Relaxed structures from a DFT study of interstitial C at the (112)[1-10] symmetric tilt grain boundary in θ-CuAl2

They can include metastable forms and reference structures, such as a clean host or a free molecule. Learned potentials proposed many of the starting structures, and made any amorphous part.

A periodic cell (Al92CCu46), relaxed in r2SCAN with the first 26 atoms held:
139
Lattice="8.4873 4.8752 0 0 9.7504 0 0 0 24.1337" pbc="T T T"
Cu 2.206 10.492 0.028
Al 5.259 6.214 0.235
Cu 5.397 8.657 0.212
Al 5.373 11.349 0.301
Al 1.018 3.475 0.866
Al 1.043 8.431 1.056
Cu 7.33 7.245 1.544
Cu 3.241 7.186 1.645
Cu 7.439 12.091 1.563
Cu 3.236 2.311 1.651
Al 3.938 4.649 1.85
Al 6.684 4.675 1.794
Al 3.839 9.618 1.832
Al 6.823 9.653 1.849
Cu 1.075 7.252 22.241
Cu 5.279 7.357 22.188
Al 4.603 9.841 22.171
Cu 5.276 12.266 22.185
Cu 1.073 2.346 22.286
Al 7.438 8.477 22.813
Al 7.352 13.242 23.09
Al 3.236 3.047 23.456
Al 3.141 7.976 23.458
Al 8.261 5.855 23.911
Al 8.46 10.733 23.936
Cu 2.489 5.522 24.067
Al 1.089 1.111 2.404
Al 1.136 5.88 2.392
Al 5.332 7.295 3.086
Al 5.35 12.125 3.071
Cu 7.462 6.037 3.739
Al 2.424 3.536 3.818
Cu 3.244 6.01 3.807
Al 2.447 8.408 3.821
Al 8.258 8.424 3.774
Cu 3.225 10.898 3.818
Cu 7.503 10.93 3.792
Al 8.265 13.326 3.762
Al 5.374 4.732 4.447
Al 5.363 9.617 4.453
Al 1.109 1.221 5.211
Al 1.128 6.101 5.22
Cu 7.503 4.823 5.839
Cu 7.484 9.709 5.848
Al 4.02 2.389 5.859
Cu 3.251 4.827 5.878
Al 4.009 7.261 5.891
Al 6.727 7.26 5.853
Cu 3.252 9.687 5.874
Al 6.733 12.154 5.876
Al 1.117 3.579 6.522
Al 1.144 8.449 6.545
Al 5.398 4.89 7.251
Al 5.357 9.79 7.271
Cu 3.248 3.644 7.935
Al 8.283 6.117 7.91
Cu 7.482 8.508 7.919
Al 2.465 11.003 7.876
Al 8.308 10.974 7.932
Al 2.48 6.081 7.981
Cu 3.26 8.498 7.992
Cu 7.538 13.364 7.96
Al 5.374 7.228 8.591
Al 5.365 12.141 8.608
Al 1.069 3.699 9.34
Al 1.135 8.47 9.362
Al 6.728 4.909 9.819
Al 6.687 9.857 9.788
Al 3.925 4.787 10.043
Cu 3.203 2.489 10.055
Cu 3.355 7.161 10.098
Cu 7.409 7.322 10.107
Al 3.479 9.809 10.077
Cu 7.404 12.209 10.253
Al 1.015 6.011 10.8
C 1.68 9.507 11.014
Al 1.122 1.629 11.213
Al 5.186 11.514 11.357
Al 5.4 6.468 11.45
Cu 5.357 8.927 11.572
Al 0.177 8.68 11.939
Al 8.06 8.715 11.983
Cu 6.29 4.094 12.087
Cu 3.039 5.986 12.305
Al 2.918 8.431 12.279
Al 3.1 3.323 12.351
Al 7.426 11.161 12.973
Al 7.407 6.119 13.346
Cu 1.004 2.526 13.625
Cu 5.257 7.461 13.685
Cu 5.215 12.294 13.697
Al 1.485 4.955 13.819
Cu 1.112 7.372 13.754
Al 4.529 9.932 13.811
Al 4.639 5.009 13.884
Al 1.821 9.976 14.081
Al 7.388 13.442 14.535
Al 7.344 8.755 14.579
Al 3.13 2.497 15.155
Al 3.157 7.313 15.187
Al 0.186 1.313 15.939
Cu 1.006 3.693 15.872
Cu 5.239 3.721 15.899
Al 0.212 6.175 15.897
Al 5.997 6.213 15.904
Cu 1.003 8.565 15.915
Cu 5.216 8.623 15.863
Al 6.018 11.074 15.858
Al 3.121 4.997 16.55
Al 3.119 9.891 16.57
Al 7.356 8.527 17.328
Al 7.358 13.392 17.333
Al 1.773 2.469 17.966
Cu 1.007 4.903 17.954
Cu 5.242 4.925 17.977
Al 1.767 7.338 17.979
Al 4.472 7.37 17.965
Cu 0.994 9.779 17.972
Cu 5.242 9.813 17.97
Al 4.472 12.242 17.971
Al 7.367 6.184 18.607
Al 7.374 11.045 18.611
Al 3.127 4.845 19.38
Al 3.123 9.726 19.381
Cu 0.995 1.236 20.041
Al 0.192 3.608 20.008
Cu 0.993 6.106 20.032
Al 0.205 8.488 20.035
Al 6.028 3.676 20.053
Cu 5.25 6.144 20.054
Al 6.019 8.559 20.062
Cu 5.25 11.005 20.069
Al 3.126 2.498 20.699
Al 3.126 7.383 20.692
Al 7.371 5.937 21.389
Al 7.385 10.924 21.41
Al 1.726 4.745 21.916
Al 1.751 9.655 21.936
Al 4.543 4.927 22.082

A periodic cell (Al92CCu46), relaxed in r2SCAN with the first 26 atoms held:
139
Lattice="8.4873 4.8752 0 0 9.7504 0 0 0 24.1337" pbc="T T T"
Cu 2.206 10.492 0.028
Al 5.259 6.214 0.235
Cu 5.397 8.657 0.212
Al 5.373 11.349 0.301
Al 1.018 3.475 0.866
Al 1.043 8.431 1.056
Cu 7.33 7.245 1.544
Cu 3.241 7.186 1.645
Cu 7.439 12.091 1.563
Cu 3.236 2.311 1.651
Al 3.938 4.649 1.85
Al 6.684 4.675 1.794
Al 3.839 9.618 1.832
Al 6.823 9.653 1.849
Cu 1.075 7.252 22.241
Cu 5.279 7.357 22.188
Al 4.603 9.841 22.171
Cu 5.276 12.266 22.185
Cu 1.073 2.346 22.286
Al 7.438 8.477 22.813
Al 7.352 13.242 23.09
Al 3.236 3.047 23.456
Al 3.141 7.976 23.458
Al 8.261 5.855 23.911
Al 8.46 10.733 23.936
Cu 2.489 5.522 24.067
Al 1.086 1.107 2.403
Al 1.129 5.883 2.391
Al 5.319 7.294 3.081
Al 5.348 12.131 3.073
Cu 7.451 6.047 3.738
Al 2.421 3.538 3.824
Cu 3.227 6.007 3.808
Al 2.44 8.409 3.822
Al 8.249 8.431 3.784
Cu 3.222 10.902 3.832
Cu 7.488 10.933 3.791
Al 8.255 13.333 3.764
Al 5.346 4.741 4.453
Al 5.352 9.613 4.458
Al 1.095 1.236 5.213
Al 1.112 6.103 5.216
Cu 7.472 4.858 5.832
Al 6.698 12.173 5.849
Al 3.998 2.388 5.901
Cu 3.223 4.816 5.896
Al 4 7.256 5.883
Al 6.711 7.287 5.867
Cu 3.233 9.7 5.892
Cu 7.47 9.72 5.856
Al 1.098 3.579 6.539
Al 1.101 8.452 6.499
Al 5.345 4.94 7.274
Al 5.365 9.794 7.294
Al 8.265 6.151 7.944
Cu 7.475 8.518 7.947
Al 8.268 11.038 7.894
Cu 7.474 13.433 7.917
Cu 3.231 3.624 7.985
Al 2.453 6.082 7.971
Cu 3.234 8.498 7.96
Al 2.452 10.966 7.981
Al 5.37 7.26 8.632
Al 5.36 12.147 8.602
Al 1.091 3.69 9.331
Al 1.105 8.743 9.283
Al 6.683 4.995 9.85
Al 6.816 9.888 9.859
Al 4 9.721 9.973
Cu 3.258 2.361 10.106
Al 3.829 4.801 10.08
Cu 3.219 7.317 10.087
Cu 7.41 12.347 10.141
Cu 7.424 7.405 10.242
Al 1.026 6.177 10.521
Al 1.165 1.434 11.012
Al 5.29 6.643 11.399
Al 5.336 11.565 11.396
Al 0.299 8.826 11.801
Al 0.12 3.978 11.959
Cu 6.081 9.07 12.04
Cu 6.383 4.075 12.118
Cu 3.003 5.968 12.221
Al 3.297 8.448 12.283
Al 3.162 3.179 12.384
C 0.867 5.79 12.479
Al 7.453 6.232 12.996
Al 7.452 11.066 13.156
Cu 1.076 2.479 13.66
Cu 1.161 7.443 13.662
Cu 5.227 7.426 13.729
Cu 5.273 12.308 13.732
Al 4.663 5.003 13.829
Al 1.844 9.924 13.883
Al 4.586 9.967 13.928
Al 1.8 4.91 14.03
Al 7.345 8.62 14.517
Al 7.397 13.579 14.48
Al 3.155 2.475 15.184
Al 3.172 7.322 15.216
Al 0.221 1.272 15.826
Cu 1.028 8.566 15.828
Cu 0.978 3.669 15.892
Cu 5.258 3.738 15.896
Al 0.232 6.178 15.928
Al 6.023 6.201 15.883
Cu 5.253 8.61 15.905
Al 6.049 11.09 15.912
Al 3.132 4.981 16.569
Al 3.136 9.874 16.551
Al 7.359 8.511 17.326
Al 7.38 13.399 17.294
Cu 1.007 9.772 17.921
Al 1.785 2.447 17.953
Cu 1.017 4.889 17.963
Cu 5.256 4.923 17.982
Al 1.78 7.338 17.953
Al 4.495 7.366 17.974
Cu 5.252 9.81 17.994
Al 4.483 12.244 17.977
Al 7.383 6.172 18.595
Al 7.387 11.049 18.601
Al 3.139 4.837 19.393
Al 3.128 9.723 19.367
Cu 1.002 1.222 20.02
Al 0.205 3.599 20.012
Cu 1.004 6.106 20.028
Al 0.216 8.489 20.005
Al 6.04 3.674 20.056
Cu 5.261 6.142 20.055
Al 6.03 8.557 20.073
Cu 5.264 11.006 20.074
Al 3.127 2.49 20.699
Al 3.133 7.386 20.688
Al 7.385 5.942 21.381
Al 7.396 10.927 21.409
Al 1.728 4.743 21.918
Al 1.756 9.655 21.925
Al 4.54 4.926 22.081

A periodic cell (Al92CCu46), relaxed in r2SCAN with the first 26 atoms held:
139
Lattice="8.4873 4.8752 0 0 9.7504 0 0 0 24.1337" pbc="T T T"
Cu 2.206 10.492 0.028
Al 5.259 6.214 0.235
Cu 5.397 8.657 0.212
Al 5.373 11.349 0.301
Al 1.018 3.475 0.866
Al 1.043 8.431 1.056
Cu 7.33 7.245 1.544
Cu 3.241 7.186 1.645
Cu 7.439 12.091 1.563
Cu 3.236 2.311 1.651
Al 3.938 4.649 1.85
Al 6.684 4.675 1.794
Al 3.839 9.618 1.832
Al 6.823 9.653 1.849
Cu 1.075 7.252 22.241
Cu 5.279 7.357 22.188
Al 4.603 9.841 22.171
Cu 5.276 12.266 22.185
Cu 1.073 2.346 22.286
Al 7.438 8.477 22.813
Al 7.352 13.242 23.09
Al 3.236 3.047 23.456
Al 3.141 7.976 23.458
Al 8.261 5.855 23.911
Al 8.46 10.733 23.936
Cu 2.489 5.522 24.067
Al 1.071 1.104 2.405
Al 1.11 5.879 2.394
Al 5.316 7.298 3.089
Al 5.335 12.123 3.075
Al 2.393 3.54 3.804
Cu 3.207 6.012 3.801
Cu 7.432 6.037 3.753
Al 2.417 8.412 3.811
Al 8.224 8.427 3.809
Cu 3.198 10.9 3.826
Cu 7.464 10.923 3.812
Al 8.234 13.324 3.774
Al 5.332 4.731 4.451
Al 5.324 9.611 4.474
Al 1.065 1.22 5.213
Al 1.08 6.088 5.222
Al 3.971 2.39 5.871
Cu 3.199 4.825 5.87
Cu 7.448 4.838 5.861
Al 3.965 7.262 5.875
Al 6.68 7.276 5.892
Cu 3.193 9.698 5.891
Cu 7.425 9.708 5.9
Al 6.677 12.148 5.881
Al 1.038 3.571 6.499
Al 1.07 8.424 6.506
Al 5.325 4.909 7.274
Al 5.308 9.786 7.321
Cu 3.17 3.643 7.924
Al 2.392 6.092 7.941
Al 2.363 11.003 7.903
Cu 7.442 13.357 7.947
Al 8.193 6.118 7.975
Cu 3.201 8.482 7.96
Cu 7.392 8.535 8.022
Al 8.184 10.975 8.003
Al 5.322 7.204 8.644
Al 5.309 12.158 8.605
Al 1.064 3.771 9.243
Al 1.079 8.573 9.258
Al 6.689 4.888 9.858
Al 3.815 9.835 9.879
Al 3.836 4.841 10.012
Cu 3.167 2.491 10.061
Cu 3.195 7.248 10.079
Al 6.638 9.813 10.072
Cu 7.441 7.314 10.202
Cu 7.418 12.23 10.271
Al 1.147 1.272 10.64
Al 1.079 6.146 10.739
Al 5.358 6.527 11.407
Al 5.208 11.786 11.376
C 4.999 9.788 11.46
Al 0.384 3.808 11.801
Al 0.392 8.785 11.827
Cu 6.46 4.165 12.174
Al 3.414 8.508 12.185
Cu 6.518 8.644 12.203
Cu 3.128 6.072 12.311
Al 3.136 3.341 12.379
Al 7.617 6.307 12.919
Al 7.57 11.166 12.894
Cu 1.218 7.403 13.636
Al 4.866 10.02 13.629
Cu 1.181 2.543 13.729
Cu 5.367 12.378 13.743
Cu 5.268 7.35 13.79
Al 4.687 5.001 13.917
Al 2.031 9.97 13.896
Al 1.772 5.012 13.983
Al 7.458 8.726 14.504
Al 7.493 13.601 14.481
Al 3.248 2.504 15.159
Al 3.214 7.337 15.184
Al 0.292 1.305 15.816
Cu 1.111 8.617 15.804
Cu 5.297 8.659 15.848
Cu 1.05 3.713 15.895
Cu 5.332 3.739 15.919
Al 0.257 6.236 15.861
Al 6.103 6.229 15.921
Al 6.087 11.097 15.877
Al 3.19 9.917 16.539
Al 3.179 5.015 16.567
Al 7.395 8.546 17.297
Al 7.446 13.422 17.29
Cu 1.037 4.925 17.942
Al 1.814 7.363 17.937
Cu 1.058 9.799 17.917
Al 1.821 2.473 17.953
Cu 5.293 4.943 17.979
Al 4.536 7.387 17.959
Cu 5.289 9.823 17.968
Al 4.524 12.262 17.975
Al 7.415 6.194 18.586
Al 7.408 11.073 18.593
Al 3.161 4.856 19.381
Al 3.157 9.728 19.36
Cu 1.023 1.236 20.018
Al 0.219 3.616 19.993
Cu 1.025 6.117 20.016
Al 0.241 8.503 19.989
Al 6.065 3.684 20.065
Cu 5.282 6.152 20.057
Al 6.043 8.564 20.069
Cu 5.277 11.013 20.068
Al 3.139 2.5 20.691
Al 3.147 7.394 20.689
Al 7.397 5.943 21.376
Al 7.405 10.925 21.399
Al 1.728 4.748 21.915
Al 1.755 9.657 21.93
Al 4.551 4.927 22.075

A periodic cell (Al92CCu46), relaxed in r2SCAN with the first 26 atoms held:
139
Lattice="8.4873 4.8752 0 0 9.7504 0 0 0 24.1337" pbc="T T T"
Cu 2.206 10.492 0.028
Al 5.259 6.214 0.235
Cu 5.397 8.657 0.212
Al 5.373 11.349 0.301
Al 1.018 3.475 0.866
Al 1.043 8.431 1.056
Cu 7.33 7.245 1.544
Cu 3.241 7.186 1.645
Cu 7.439 12.091 1.563
Cu 3.236 2.311 1.651
Al 3.938 4.649 1.85
Al 6.684 4.675 1.794
Al 3.839 9.618 1.832
Al 6.823 9.653 1.849
Cu 1.075 7.252 22.241
Cu 5.279 7.357 22.188
Al 4.603 9.841 22.171
Cu 5.276 12.266 22.185
Cu 1.073 2.346 22.286
Al 7.438 8.477 22.813
Al 7.352 13.242 23.09
Al 3.236 3.047 23.456
Al 3.141 7.976 23.458
Al 8.261 5.855 23.911
Al 8.46 10.733 23.936
Cu 2.489 5.522 24.067
Al 1.095 1.104 2.413
Al 1.131 5.88 2.389
Al 5.334 7.286 3.088
Al 5.353 12.127 3.069
Al 2.425 3.527 3.82
Cu 3.234 6 3.802
Cu 7.474 6.036 3.752
Al 2.444 8.402 3.819
Al 8.255 8.424 3.785
Cu 3.236 10.895 3.829
Cu 7.501 10.936 3.801
Al 8.269 13.337 3.777
Al 5.383 4.742 4.449
Al 5.375 9.603 4.45
Al 1.126 1.234 5.231
Al 1.13 6.094 5.222
Al 4.077 2.406 5.837
Cu 3.249 4.801 5.88
Cu 7.521 4.859 5.873
Al 4.017 7.226 5.868
Al 6.725 7.276 5.868
Cu 3.268 9.654 5.865
Cu 7.487 9.705 5.863
Al 6.756 12.179 5.885
Al 1.119 3.582 6.534
Al 1.136 8.415 6.555
Al 5.371 4.873 7.256
Al 5.389 9.754 7.299
Al 2.717 10.926 7.838
Al 8.284 11.013 7.899
Cu 3.258 3.623 7.984
Al 2.455 6.04 7.965
Al 8.268 6.15 7.999
Cu 3.273 8.423 7.954
Cu 7.482 8.504 7.968
Cu 7.536 13.423 7.98
Al 5.358 7.191 8.591
Al 5.373 12.109 8.611
C 1.389 1.189 9.3
Al 1.07 3.402 9.316
Al 1.16 8.871 9.386
Al 6.556 4.974 9.825
Al 6.89 9.904 9.904
Al 4.169 9.548 9.999
Cu 3.18 2.202 10.105
Al 3.762 4.726 10.113
Cu 3.129 7.271 10.1
Cu 7.353 12.34 10.222
Cu 7.26 7.391 10.295
Al 0.975 6.145 10.569
Al 1.005 1.376 11.264
Al 5.192 6.654 11.419
Al 5.208 11.539 11.409
Al 0.09 3.928 11.845
Al 0.082 8.715 11.933
Cu 6.014 9.085 12.019
Cu 6.088 4.143 12.064
Cu 2.915 5.916 12.211
Al 3.083 8.386 12.298
Al 3.04 3.225 12.366
Al 7.411 11.144 12.976
Al 7.322 6.213 13.093
Cu 0.967 2.525 13.67
Cu 1.072 7.374 13.684
Cu 5.172 7.461 13.733
Cu 5.159 12.324 13.731
Al 4.519 5.037 13.899
Al 1.736 9.944 13.891
Al 4.486 9.966 13.886
Al 1.609 4.969 13.959
Al 7.3 8.736 14.455
Al 7.309 13.539 14.474
Al 3.076 2.504 15.156
Al 3.1 7.347 15.192
Cu 0.96 8.595 15.839
Al 0.161 1.302 15.865
Cu 0.933 3.693 15.889
Cu 5.199 3.747 15.901
Al 0.158 6.2 15.87
Al 5.982 6.231 15.885
Cu 5.194 8.64 15.892
Al 5.987 11.102 15.88
Al 3.08 5.015 16.544
Al 3.083 9.902 16.541
Al 7.314 8.54 17.299
Al 7.331 13.406 17.298
Al 1.741 2.467 17.943
Cu 0.969 4.914 17.943
Al 1.73 7.351 17.938
Cu 0.969 9.781 17.931
Cu 5.213 4.946 17.968
Al 4.444 7.387 17.973
Cu 5.216 9.832 17.98
Al 4.445 12.258 17.977
Al 7.348 6.19 18.594
Al 7.35 11.064 18.608
Al 3.106 4.854 19.374
Al 3.099 9.732 19.361
Cu 0.978 1.237 20.021
Al 0.179 3.614 20.01
Al 6.016 3.682 20.045
Cu 0.981 6.114 20.019
Al 0.195 8.498 20.015
Cu 5.237 6.15 20.053
Al 6.005 8.567 20.059
Cu 5.234 11.014 20.073
Al 3.112 2.501 20.691
Al 3.117 7.392 20.683
Al 7.364 5.935 21.384
Al 7.379 10.93 21.406
Al 1.721 4.748 21.911
Al 1.757 9.656 21.919
Al 4.539 4.929 22.083

A periodic cell (Al92CCu46), relaxed in r2SCAN with the first 26 atoms held:
139
Lattice="8.4873 4.8752 0 0 9.7504 0 0 0 24.1337" pbc="T T T"
Cu 2.206 10.492 0.028
Al 5.259 6.214 0.235
Cu 5.397 8.657 0.212
Al 5.373 11.349 0.301
Al 1.018 3.475 0.866
Al 1.043 8.431 1.056
Cu 7.33 7.245 1.544
Cu 3.241 7.186 1.645
Cu 7.439 12.091 1.563
Cu 3.236 2.311 1.651
Al 3.938 4.649 1.85
Al 6.684 4.675 1.794
Al 3.839 9.618 1.832
Al 6.823 9.653 1.849
Cu 1.075 7.252 22.241
Cu 5.279 7.357 22.188
Al 4.603 9.841 22.171
Cu 5.276 12.266 22.185
Cu 1.073 2.346 22.286
Al 7.438 8.477 22.813
Al 7.352 13.242 23.09
Al 3.236 3.047 23.456
Al 3.141 7.976 23.458
Al 8.261 5.855 23.911
Al 8.46 10.733 23.936
Cu 2.489 5.522 24.067
Al 1.075 1.108 2.406
Al 1.119 5.88 2.391
Al 5.312 7.292 3.084
Al 5.336 12.127 3.077
Cu 7.436 6.038 3.741
Al 2.402 3.538 3.815
Cu 3.208 6.004 3.81
Al 2.42 8.407 3.816
Al 8.234 8.425 3.785
Cu 3.201 10.899 3.831
Cu 7.47 10.928 3.794
Al 8.236 13.325 3.769
Al 5.32 4.738 4.457
Al 5.319 9.612 4.459
Al 1.065 1.218 5.215
Al 1.085 6.095 5.215
Cu 7.434 4.843 5.842
Al 6.669 7.271 5.847
Al 3.958 2.376 5.905
Cu 3.185 4.806 5.898
Al 3.956 7.25 5.892
Cu 3.191 9.691 5.896
Cu 7.43 9.714 5.856
Al 6.661 12.162 5.852
Al 1.052 3.561 6.518
Al 1.056 8.438 6.503
Al 5.301 4.907 7.273
Al 5.3 9.779 7.296
Al 8.2 6.117 7.95
Cu 7.421 8.5 7.924
Al 8.232 11.018 7.907
Cu 7.417 13.391 7.934
Cu 3.161 3.623 7.99
Al 2.402 6.076 7.976
Cu 3.172 8.483 7.976
Al 2.387 10.952 7.972
Al 5.279 7.228 8.604
Al 5.287 12.132 8.608
Al 1.016 3.695 9.309
Al 1.04 8.673 9.268
Al 6.607 4.943 9.849
Al 6.674 9.889 9.795
Al 3.905 9.699 9.992
Cu 3.139 2.37 10.107
Al 3.739 4.807 10.108
Cu 3.112 7.282 10.124
Cu 7.315 7.345 10.15
Cu 7.357 12.28 10.203
Al 0.983 6.116 10.701
Al 1.071 1.399 10.975
Al 5.228 6.627 11.384
Al 5.14 11.615 11.374
Al 8.423 8.745 11.803
Al 0.254 8.783 11.802
Cu 5.882 9.105 11.912
Cu 6.348 4.058 12.124
Cu 2.945 5.989 12.341
Al 3.202 8.435 12.3
Al 2.994 3.338 12.37
Al 7.389 11.207 12.715
Al 7.404 6.241 12.958
Cu 0.971 2.573 13.645
Cu 1.153 7.495 13.643
Cu 5.228 7.472 13.692
Cu 5.17 12.35 13.689
Al 4.646 5.029 13.828
Al 1.386 5.028 13.923
Al 1.795 10.018 13.861
Al 4.52 9.994 13.909
Al 7.346 8.712 14.428
Al 7.406 13.666 14.472
C 7.938 10.686 14.559
Al 3.128 2.515 15.121
Al 3.164 7.349 15.159
Al 6.217 11.097 15.741
Cu 1.073 8.683 15.843
Al 0.221 1.324 15.87
Cu 1.066 3.639 15.934
Cu 5.285 3.721 15.865
Al 6.021 6.22 15.862
Cu 5.287 8.648 15.861
Al 0.463 6.353 16.13
Al 3.151 5.017 16.524
Al 3.168 9.929 16.536
Al 7.404 8.493 17.309
Al 7.418 13.434 17.284
Al 4.568 7.386 17.944
Cu 5.317 9.847 17.933
Al 4.524 12.245 17.944
Al 1.827 2.466 18.002
Cu 1.05 4.9 17.981
Cu 5.277 4.923 17.955
Cu 1.045 9.807 17.955
Al 1.917 7.432 18.058
Al 7.399 6.178 18.608
Al 7.423 11.077 18.598
Al 3.167 4.844 19.379
Al 3.179 9.749 19.371
Cu 1.018 1.234 20.042
Al 0.217 3.614 20.018
Al 6.043 3.679 20.047
Cu 1.031 6.121 20.033
Cu 5.276 6.148 20.045
Al 0.224 8.502 20.017
Al 6.043 8.567 20.059
Cu 5.297 11.009 20.055
Al 3.149 2.497 20.696
Al 3.156 7.397 20.702
Al 7.385 5.935 21.385
Al 7.409 10.923 21.402
Al 1.74 4.747 21.918
Al 1.767 9.658 21.933
Al 4.547 4.928 22.077

A periodic cell (Al92CCu46), relaxed in r2SCAN with the first 26 atoms held:
139
Lattice="8.4873 4.8752 0 0 9.7504 0 0 0 24.1337" pbc="T T T"
Cu 2.206 10.492 0.028
Al 5.259 6.214 0.235
Cu 5.397 8.657 0.212
Al 5.373 11.349 0.301
Al 1.018 3.475 0.866
Al 1.043 8.431 1.056
Cu 7.33 7.245 1.544
Cu 3.241 7.186 1.645
Cu 7.439 12.091 1.563
Cu 3.236 2.311 1.651
Al 3.938 4.649 1.85
Al 6.684 4.675 1.794
Al 3.839 9.618 1.832
Al 6.823 9.653 1.849
Cu 1.075 7.252 22.241
Cu 5.279 7.357 22.188
Al 4.603 9.841 22.171
Cu 5.276 12.266 22.185
Cu 1.073 2.346 22.286
Al 7.438 8.477 22.813
Al 7.352 13.242 23.09
Al 3.236 3.047 23.456
Al 3.141 7.976 23.458
Al 8.261 5.855 23.911
Al 8.46 10.733 23.936
Cu 2.489 5.522 24.067
Al 1.097 1.106 2.403
Al 1.141 5.877 2.387
Al 5.333 7.277 3.08
Al 5.358 12.112 3.074
Cu 7.468 6.02 3.734
Al 8.266 13.305 3.749
Al 2.432 3.527 3.819
Cu 3.239 6.003 3.811
Al 2.447 8.398 3.826
Al 8.266 8.4 3.764
Cu 3.237 10.882 3.822
Cu 7.513 10.9 3.792
Al 5.366 4.726 4.443
Al 5.372 9.591 4.45
Al 1.121 1.195 5.204
Al 1.128 6.07 5.228
Cu 7.498 4.797 5.82
Al 6.702 12.094 5.82
Al 4.017 2.378 5.864
Cu 3.253 4.806 5.888
Al 4.025 7.24 5.901
Al 6.735 7.219 5.853
Cu 7.498 9.643 5.852
Cu 3.272 9.663 5.874
Al 1.152 3.531 6.54
Al 1.129 8.445 6.528
Al 5.396 4.883 7.271
Al 5.382 9.708 7.282
Al 8.381 5.995 7.925
Cu 7.544 8.404 7.928
Al 8.285 10.907 7.9
Al 2.567 10.978 7.927
Cu 7.46 13.286 7.854
Cu 3.282 3.648 7.983
Al 2.47 6.075 7.965
Cu 3.218 8.501 7.985
Al 5.38 7.224 8.599
Al 5.366 12.072 8.556
Al 1.06 8.617 9.313
Al 1.149 3.85 9.386
Al 6.65 4.827 9.836
Al 6.688 9.724 9.816
Cu 7.49 12.067 10.015
Cu 3.254 2.446 10.095
Al 3.917 4.908 10.089
Cu 7.635 7.209 10.069
Cu 3.184 7.339 10.105
Al 3.972 9.794 10.052
C 0.111 0.396 10.264
Al 1.062 6.226 10.986
Al 1.355 1.527 11.293
Al 5.432 7.078 11.288
Al 5.406 11.945 11.315
Al 8.192 13.726 11.836
Al 8.262 8.796 11.871
Cu 5.663 4.66 12.125
Cu 5.754 9.492 12.078
Cu 3.244 6.063 12.282
Al 3.12 8.533 12.283
Al 3.158 3.421 12.366
Al 7.343 11.169 13.147
Al 7.273 6.305 13.289
Cu 0.986 7.528 13.535
Cu 0.971 2.616 13.586
Al 1.479 5.086 13.731
Cu 5.108 7.551 13.701
Cu 5.181 12.442 13.731
Al 1.601 9.991 13.825
Al 4.345 10.1 14.035
Al 4.34 5.129 14.196
Al 7.251 8.789 14.506
Al 7.294 13.616 14.511
Al 3.07 2.577 15.148
Al 3.05 7.429 15.146
Cu 0.96 3.785 15.812
Al 0.205 6.252 15.825
Cu 0.958 8.645 15.81
Al 0.198 1.381 15.86
Al 6.016 6.312 15.943
Cu 5.172 8.688 15.914
Al 6.016 11.153 15.923
Cu 5.225 3.777 15.964
Al 3.076 5.098 16.596
Al 3.079 9.966 16.556
Al 7.329 8.586 17.293
Al 7.354 13.444 17.321
Al 1.751 2.52 17.924
Cu 0.971 4.947 17.92
Al 1.729 7.394 17.923
Cu 0.978 9.831 17.917
Cu 5.226 4.991 18.003
Al 4.429 7.427 18
Cu 5.223 9.863 18.001
Al 4.446 12.294 18.008
Al 7.359 6.238 18.606
Al 7.356 11.102 18.608
Al 3.111 4.872 19.394
Al 3.104 9.749 19.373
Cu 0.988 1.26 20.017
Al 0.184 3.636 19.992
Cu 0.988 6.132 20.008
Al 0.199 8.52 20.006
Al 6.024 3.704 20.062
Cu 5.241 6.177 20.069
Al 6.01 8.587 20.07
Cu 5.242 11.035 20.083
Al 3.115 2.519 20.7
Al 3.116 7.409 20.691
Al 7.373 5.935 21.387
Al 7.389 10.929 21.405
Al 1.711 4.753 21.914
Al 1.757 9.661 21.919
Al 4.529 4.934 22.085
